Relaxed structures from a DFT study of an adlayer of CH on Rh(211)

They can include metastable forms and reference structures, such as a clean host or a free molecule. Learned potentials proposed many of the starting structures, and made any amorphous part.

A slab (C16H16Rh72), relaxed in rev-vdW-DF2 with the first 36 atoms held:
104
Lattice="10.4379 0 0 -2.0876 10.227 0 0 0 25" pbc="T T F"
Rh 9.394 0.852 6
Rh 7.307 2.557 6
Rh 5.219 4.261 6
Rh 3.131 5.966 6
Rh 1.044 7.67 6
Rh -1.044 9.375 6
Rh 3.479 0 6.778
Rh 1.392 1.704 6.778
Rh -0.696 3.409 6.778
Rh 7.654 5.114 6.778
Rh 5.567 6.818 6.778
Rh 3.479 8.523 6.778
Rh 5.915 0.852 7.556
Rh 3.827 2.557 7.556
Rh 1.74 4.261 7.556
Rh -0.348 5.966 7.556
Rh 8.002 7.67 7.556
Rh 5.915 9.375 7.556
Rh 0 0 8.334
Rh 8.35 1.704 8.334
Rh 6.263 3.409 8.334
Rh 4.175 5.114 8.334
Rh 2.088 6.818 8.334
Rh 0 8.523 8.334
Rh 2.436 0.852 9.112
Rh 0.348 2.557 9.112
Rh 8.698 4.261 9.112
Rh 6.611 5.966 9.112
Rh 4.523 7.67 9.112
Rh 2.436 9.375 9.112
Rh 6.959 0 9.89
Rh 4.871 1.704 9.89
Rh 2.783 3.409 9.89
Rh 0.696 5.114 9.89
Rh -1.392 6.818 9.89
Rh 6.959 8.523 9.89
Rh 9.396 0.854 10.643
Rh 5.22 4.264 10.643
Rh 7.313 2.564 10.656
Rh 3.124 5.952 10.675
Rh 1.045 7.671 10.658
Rh -1.056 9.365 10.675
Rh 1.384 1.695 11.407
Rh -0.691 3.4 11.412
Rh 7.644 5.116 11.412
Rh 5.559 6.808 11.407
Rh 3.476 8.521 11.405
Rh 1.391 10.224 11.405
Rh 5.918 0.856 12.178
Rh 3.843 2.561 12.181
Rh 1.719 4.246 12.206
Rh -0.348 5.966 12.177
Rh 7.992 7.647 12.206
Rh 5.916 9.391 12.181
Rh 8.364 1.687 13.117
Rh 6.243 3.419 13.117
Rh 4.167 5.039 13.127
Rh 8.279 10.205 13.127
Rh 2.027 6.74 13.158
Rh -0.064 8.447 13.158
Rh 2.428 0.862 13.821
Rh 4.534 7.665 13.821
Rh 0.409 2.627 13.859
Rh 8.796 4.38 13.875
Rh 6.667 6.04 13.859
Rh 2.45 9.392 13.899
C 7.596 2.911 14.439
C 3.378 6.205 14.499
C 1.26 7.935 14.539
C -0.858 9.664 14.499
Rh 6.982 0.037 14.746
C 9.025 0.451 14.705
Rh 4.902 1.735 14.746
C 4.899 3.82 14.705
Rh 2.833 3.403 14.815
Rh 6.943 8.569 14.815
Rh 0.77 5.143 15.141
Rh -1.377 6.896 15.141
C 3.67 0.313 15.291
C 1.607 1.931 15.28
C -0.475 3.629 15.305
C 7.826 5.374 15.305
C 5.746 7.074 15.28
C 3.748 8.772 15.291
H 7.486 2.777 15.524
H 9.433 0.951 15.596
H 5.308 4.319 15.596
H 3.316 6.086 15.581
H 1.193 7.853 15.623
H -0.963 9.579 15.581
C 6.23 1.238 16
H 1.318 1.571 16.281
H 9.619 3.211 16.266
C 2.043 4.291 16.281
H 7.485 4.954 16.266
H 5.451 6.719 16.281
C 7.971 7.974 16.281
H 3.499 8.418 16.305
H 1.286 10.226 16.305
C -0.173 6.18 16.42
H 6.447 1.503 17.054
H 2.049 4.105 17.373
H 7.787 7.942 17.373
H -0.16 6.196 17.526

A slab (C16H16Rh72), relaxed in rev-vdW-DF2 with the first 36 atoms held:
104
Lattice="10.4379 0 0 -2.0876 10.227 0 0 0 25" pbc="T T F"
Rh 9.394 0.852 6
Rh 7.307 2.557 6
Rh 5.219 4.261 6
Rh 3.131 5.966 6
Rh 1.044 7.67 6
Rh -1.044 9.375 6
Rh 3.479 0 6.778
Rh 1.392 1.704 6.778
Rh -0.696 3.409 6.778
Rh 7.654 5.114 6.778
Rh 5.567 6.818 6.778
Rh 3.479 8.523 6.778
Rh 5.915 0.852 7.556
Rh 3.827 2.557 7.556
Rh 1.74 4.261 7.556
Rh -0.348 5.966 7.556
Rh 8.002 7.67 7.556
Rh 5.915 9.375 7.556
Rh 0 0 8.334
Rh 8.35 1.704 8.334
Rh 6.263 3.409 8.334
Rh 4.175 5.114 8.334
Rh 2.088 6.818 8.334
Rh 0 8.523 8.334
Rh 2.436 0.852 9.112
Rh 0.348 2.557 9.112
Rh 8.698 4.261 9.112
Rh 6.611 5.966 9.112
Rh 4.523 7.67 9.112
Rh 2.436 9.375 9.112
Rh 6.959 0 9.89
Rh 4.871 1.704 9.89
Rh 2.783 3.409 9.89
Rh 0.696 5.114 9.89
Rh -1.392 6.818 9.89
Rh 6.959 8.523 9.89
Rh 7.312 2.56 10.645
Rh 5.223 4.266 10.623
Rh 3.133 5.972 10.645
Rh 9.394 0.847 10.664
Rh 1.038 7.669 10.663
Rh -1.057 9.359 10.678
Rh 3.476 0.007 11.399
Rh 1.399 1.703 11.399
Rh -0.69 3.406 11.405
Rh 7.639 5.104 11.416
Rh 5.56 6.801 11.416
Rh 3.476 8.527 11.405
Rh 5.91 0.849 12.197
Rh 3.846 2.58 12.156
Rh 1.737 4.256 12.196
Rh -0.358 5.957 12.205
Rh 7.984 7.648 12.223
Rh 5.908 9.364 12.205
Rh 6.22 3.392 13.111
Rh 4.166 5.068 13.111
Rh 8.298 1.62 13.163
Rh 2.015 6.75 13.163
Rh -0.075 8.452 13.183
Rh 8.295 10.14 13.183
Rh 2.441 0.859 13.714
Rh 0.31 2.603 13.77
Rh 6.673 6.043 13.843
Rh 2.488 9.348 13.77
Rh 8.705 4.306 13.875
Rh 4.565 7.686 13.876
C 9.669 1.159 14.536
C 7.501 2.84 14.497
C 3.369 6.212 14.497
C 1.289 8.001 14.536
C 4.874 3.839 14.624
C -0.753 9.731 14.552
Rh 4.786 1.71 14.73
Rh 2.806 3.326 14.73
Rh 6.897 0.086 15.025
Rh 0.792 5.071 15.026
Rh -1.343 6.806 15.066
Rh 6.937 8.568 15.066
C -0.484 3.607 15.267
C 7.801 5.345 15.303
C 5.764 7.008 15.304
C 3.63 8.77 15.267
C 2.97 1.506 15.506
H 9.605 1.095 15.627
H 7.351 2.721 15.574
H 5.243 4.291 15.555
H 3.282 6.041 15.574
H 1.239 7.926 15.627
H -0.807 9.665 15.644
C 5.686 1.005 16.202
H 9.638 3.2 16.242
C 1.93 4.063 16.202
H 3.295 8.38 16.242
H 7.455 4.957 16.276
C -0.048 6.194 16.299
H 5.454 6.591 16.276
C 8.273 8.002 16.279
C 6.08 9.716 16.298
H 2.658 1.125 16.492
H 5.409 0.839 17.26
H 1.817 3.751 17.257
H 8.46 8.232 17.346
H 0.073 6.345 17.389
H 6.206 9.87 17.387

A slab (C17H17Rh72), relaxed in rev-vdW-DF2 with the first 36 atoms held:
106
Lattice="10.4379 0 0 -2.0876 10.227 0 0 0 25" pbc="T T F"
Rh 9.394 0.852 6
Rh 7.307 2.557 6
Rh 5.219 4.261 6
Rh 3.131 5.966 6
Rh 1.044 7.67 6
Rh -1.044 9.375 6
Rh 3.479 0 6.778
Rh 1.392 1.704 6.778
Rh -0.696 3.409 6.778
Rh 7.654 5.114 6.778
Rh 5.567 6.818 6.778
Rh 3.479 8.523 6.778
Rh 5.915 0.852 7.556
Rh 3.827 2.557 7.556
Rh 1.74 4.261 7.556
Rh -0.348 5.966 7.556
Rh 8.002 7.67 7.556
Rh 5.915 9.375 7.556
Rh 0 0 8.334
Rh 8.35 1.704 8.334
Rh 6.263 3.409 8.334
Rh 4.175 5.114 8.334
Rh 2.088 6.818 8.334
Rh 0 8.523 8.334
Rh 2.436 0.852 9.112
Rh 0.348 2.557 9.112
Rh 8.698 4.261 9.112
Rh 6.611 5.966 9.112
Rh 4.523 7.67 9.112
Rh 2.436 9.375 9.112
Rh 6.959 0 9.89
Rh 4.871 1.704 9.89
Rh 2.783 3.409 9.89
Rh 0.696 5.114 9.89
Rh -1.392 6.818 9.89
Rh 6.959 8.523 9.89
Rh 5.221 4.264 10.639
Rh 9.396 0.852 10.663
Rh 7.307 2.563 10.658
Rh 3.138 5.967 10.658
Rh 1.043 7.672 10.663
Rh -1.056 9.36 10.68
Rh 3.479 0.001 11.397
Rh 1.393 1.704 11.397
Rh -0.693 3.406 11.403
Rh 7.647 5.111 11.41
Rh 5.566 6.81 11.41
Rh 3.476 8.525 11.403
Rh 5.921 0.848 12.191
Rh 3.84 2.572 12.176
Rh 1.734 4.266 12.191
Rh -0.345 5.954 12.193
Rh 7.981 7.644 12.218
Rh 5.902 9.376 12.193
Rh 8.299 1.658 13.144
Rh 6.228 3.415 13.113
Rh 4.188 5.081 13.113
Rh 2.053 6.758 13.144
Rh -0.073 8.416 13.171
Rh 8.261 10.134 13.171
Rh 2.415 0.828 13.792
Rh 6.682 6.053 13.843
Rh 0.379 2.584 13.872
Rh 8.762 4.347 13.867
Rh 4.594 7.75 13.867
Rh 2.456 9.411 13.872
C 9.613 1.143 14.526
C 7.539 2.905 14.473
C 3.426 6.263 14.473
C 1.285 7.943 14.526
C -0.837 9.629 14.53
Rh 4.857 1.754 14.717
Rh 2.835 3.405 14.718
C 4.881 3.847 14.694
Rh 6.956 0.084 15.052
Rh 0.779 5.128 15.051
Rh -1.355 6.834 15.124
Rh 6.967 8.562 15.124
C 3.655 0.312 15.265
C 1.662 1.939 15.265
C -0.479 3.654 15.308
C 7.814 5.35 15.296
C 5.767 7.021 15.296
C 3.675 8.784 15.308
H 9.548 1.079 15.613
H 7.43 2.819 15.56
H 5.284 4.341 15.592
H 3.364 6.138 15.56
H 1.235 7.867 15.613
H -0.875 9.582 15.618
C 6.041 1.358 16.127
C 2.21 4.486 16.127
H 1.402 1.591 16.277
H 9.62 3.272 16.285
H 7.458 4.94 16.256
C -0.057 6.212 16.349
H 5.436 6.59 16.256
H 3.369 8.375 16.285
H 1.278 10.215 16.277
C 8.224 7.942 16.388
C 6.097 9.707 16.35
H 6.151 1.71 17.172
H 2.533 4.666 17.172
H 0.083 6.36 17.437
H 6.214 9.873 17.438
H 8.344 8.088 17.478

A slab (C18H18Rh72), relaxed in rev-vdW-DF2 with the first 36 atoms held:
108
Lattice="10.4379 0 0 -2.0876 10.227 0 0 0 25" pbc="T T F"
Rh 9.394 0.852 6
Rh 7.307 2.557 6
Rh 5.219 4.261 6
Rh 3.131 5.966 6
Rh 1.044 7.67 6
Rh -1.044 9.375 6
Rh 3.479 0 6.778
Rh 1.392 1.704 6.778
Rh -0.696 3.409 6.778
Rh 7.654 5.114 6.778
Rh 5.567 6.818 6.778
Rh 3.479 8.523 6.778
Rh 5.915 0.852 7.556
Rh 3.827 2.557 7.556
Rh 1.74 4.261 7.556
Rh -0.348 5.966 7.556
Rh 8.002 7.67 7.556
Rh 5.915 9.375 7.556
Rh 0 0 8.334
Rh 8.35 1.704 8.334
Rh 6.263 3.409 8.334
Rh 4.175 5.114 8.334
Rh 2.088 6.818 8.334
Rh 0 8.523 8.334
Rh 2.436 0.852 9.112
Rh 0.348 2.557 9.112
Rh 8.698 4.261 9.112
Rh 6.611 5.966 9.112
Rh 4.523 7.67 9.112
Rh 2.436 9.375 9.112
Rh 6.959 0 9.89
Rh 4.871 1.704 9.89
Rh 2.783 3.409 9.89
Rh 0.696 5.114 9.89
Rh -1.392 6.818 9.89
Rh 6.959 8.523 9.89
Rh 9.394 0.853 10.659
Rh 7.307 2.557 10.659
Rh 5.219 4.261 10.659
Rh 3.131 5.966 10.659
Rh 1.044 7.67 10.659
Rh -1.044 9.375 10.659
Rh 3.48 0.001 11.4
Rh 1.392 1.705 11.4
Rh -0.695 3.41 11.4
Rh 7.655 5.114 11.4
Rh 5.567 6.819 11.4
Rh 3.48 8.523 11.4
Rh 5.912 0.849 12.197
Rh 3.825 2.554 12.197
Rh 1.737 4.258 12.197
Rh -0.35 5.963 12.197
Rh 8 7.667 12.197
Rh 5.912 9.372 12.197
Rh 8.3 1.643 13.137
Rh 6.213 3.348 13.137
Rh 4.125 5.053 13.137
Rh 2.038 6.757 13.137
Rh -0.05 8.462 13.137
Rh 8.301 10.166 13.137
Rh 2.483 0.911 13.854
Rh 0.396 2.616 13.854
Rh 8.746 4.32 13.854
Rh 6.658 6.025 13.854
Rh 4.571 7.729 13.854
Rh 2.483 9.434 13.854
C 9.642 1.156 14.5
C 7.554 2.86 14.5
C 5.467 4.565 14.5
C 3.379 6.269 14.5
C 1.292 7.974 14.5
C -0.796 9.678 14.5
Rh 6.998 0.05 15.024
Rh 4.911 1.754 15.024
Rh 2.824 3.459 15.025
Rh 0.736 5.163 15.024
Rh -1.352 6.868 15.024
Rh 6.999 8.572 15.024
C 3.684 0.252 15.289
C 1.597 1.956 15.289
C -0.491 3.661 15.289
C 7.86 5.365 15.289
C 5.772 7.07 15.289
C 3.684 8.774 15.289
H 9.582 1.082 15.588
H 7.494 2.787 15.588
H 5.407 4.491 15.588
H 3.319 6.195 15.588
H 1.232 7.9 15.588
H -0.856 9.605 15.588
C 6.18 1.178 16.288
H 1.28 1.568 16.271
C 4.093 2.883 16.288
H 9.63 3.272 16.271
C 2.005 4.588 16.288
H 7.542 4.977 16.271
C -0.082 6.292 16.288
H 5.455 6.681 16.271
C 8.268 7.996 16.288
H 3.367 8.386 16.271
C 6.181 9.701 16.288
H 1.28 10.09 16.271
H 6.329 1.36 17.369
H 4.242 3.065 17.369
H 2.154 4.769 17.369
H 0.067 6.474 17.369
H 8.417 8.179 17.369
H 6.33 9.883 17.369

A slab (C18H18Rh72), relaxed in rev-vdW-DF2 with the first 36 atoms held:
108
Lattice="10.4379 0 0 -2.0876 10.227 0 0 0 25" pbc="T T F"
Rh 9.394 0.852 6
Rh 7.307 2.557 6
Rh 5.219 4.261 6
Rh 3.131 5.966 6
Rh 1.044 7.67 6
Rh -1.044 9.375 6
Rh 3.479 0 6.778
Rh 1.392 1.704 6.778
Rh -0.696 3.409 6.778
Rh 7.654 5.114 6.778
Rh 5.567 6.818 6.778
Rh 3.479 8.523 6.778
Rh 5.915 0.852 7.556
Rh 3.827 2.557 7.556
Rh 1.74 4.261 7.556
Rh -0.348 5.966 7.556
Rh 8.002 7.67 7.556
Rh 5.915 9.375 7.556
Rh 0 0 8.334
Rh 8.35 1.704 8.334
Rh 6.263 3.409 8.334
Rh 4.175 5.114 8.334
Rh 2.088 6.818 8.334
Rh 0 8.523 8.334
Rh 2.436 0.852 9.112
Rh 0.348 2.557 9.112
Rh 8.698 4.261 9.112
Rh 6.611 5.966 9.112
Rh 4.523 7.67 9.112
Rh 2.436 9.375 9.112
Rh 6.959 0 9.89
Rh 4.871 1.704 9.89
Rh 2.783 3.409 9.89
Rh 0.696 5.114 9.89
Rh -1.392 6.818 9.89
Rh 6.959 8.523 9.89
Rh 9.395 0.853 10.659
Rh 7.307 2.557 10.659
Rh 5.219 4.261 10.658
Rh 3.132 5.966 10.659
Rh 1.044 7.671 10.659
Rh -1.043 9.376 10.659
Rh 3.48 0.001 11.4
Rh 1.393 1.706 11.4
Rh -0.695 3.41 11.4
Rh 7.655 5.115 11.4
Rh 5.568 6.819 11.4
Rh 3.48 8.524 11.4
Rh 5.913 0.85 12.198
Rh 3.826 2.555 12.198
Rh 1.738 4.259 12.198
Rh -0.349 5.963 12.197
Rh 8.001 7.668 12.197
Rh 5.913 9.373 12.197
Rh 8.301 1.646 13.137
Rh 6.215 3.351 13.136
Rh 4.128 5.055 13.135
Rh 2.04 6.758 13.138
Rh -0.049 8.462 13.138
Rh 8.301 10.167 13.138
Rh 2.484 0.911 13.854
Rh 0.398 2.617 13.855
Rh 8.749 4.322 13.854
Rh 6.661 6.027 13.854
Rh 4.572 7.731 13.854
Rh 2.484 9.435 13.854
C 9.642 1.157 14.5
C 7.555 2.863 14.499
C 5.469 4.567 14.498
C 3.382 6.27 14.499
C 1.293 7.975 14.5
C -0.796 9.679 14.501
Rh 7.001 0.051 15.025
Rh 4.913 1.755 15.022
Rh 2.824 3.46 15.022
Rh 0.737 5.165 15.025
Rh -1.35 6.869 15.028
Rh 7.001 8.573 15.028
C 3.686 0.253 15.29
C 1.599 1.957 15.29
C -0.489 3.662 15.29
C 7.861 5.367 15.29
C 5.774 7.071 15.29
C 3.686 8.776 15.29
H 9.581 1.085 15.588
H 7.494 2.792 15.587
H 5.409 4.494 15.586
H 3.324 6.196 15.587
H 1.234 7.9 15.588
H -0.856 9.605 15.588
C 6.185 1.184 16.286
H 1.283 1.57 16.273
C 4.1 2.891 16.284
H 9.632 3.274 16.272
C 2.011 4.592 16.286
H 7.543 4.977 16.271
C -0.079 6.294 16.29
H 5.456 6.682 16.271
C 8.27 7.998 16.292
H 3.369 8.388 16.272
C 6.183 9.704 16.29
H 1.281 10.093 16.273
H 6.337 1.371 17.366
H 4.254 3.08 17.363
H 2.165 4.779 17.366
H 0.072 6.479 17.37
H 8.42 8.182 17.372
H 6.333 9.89 17.37
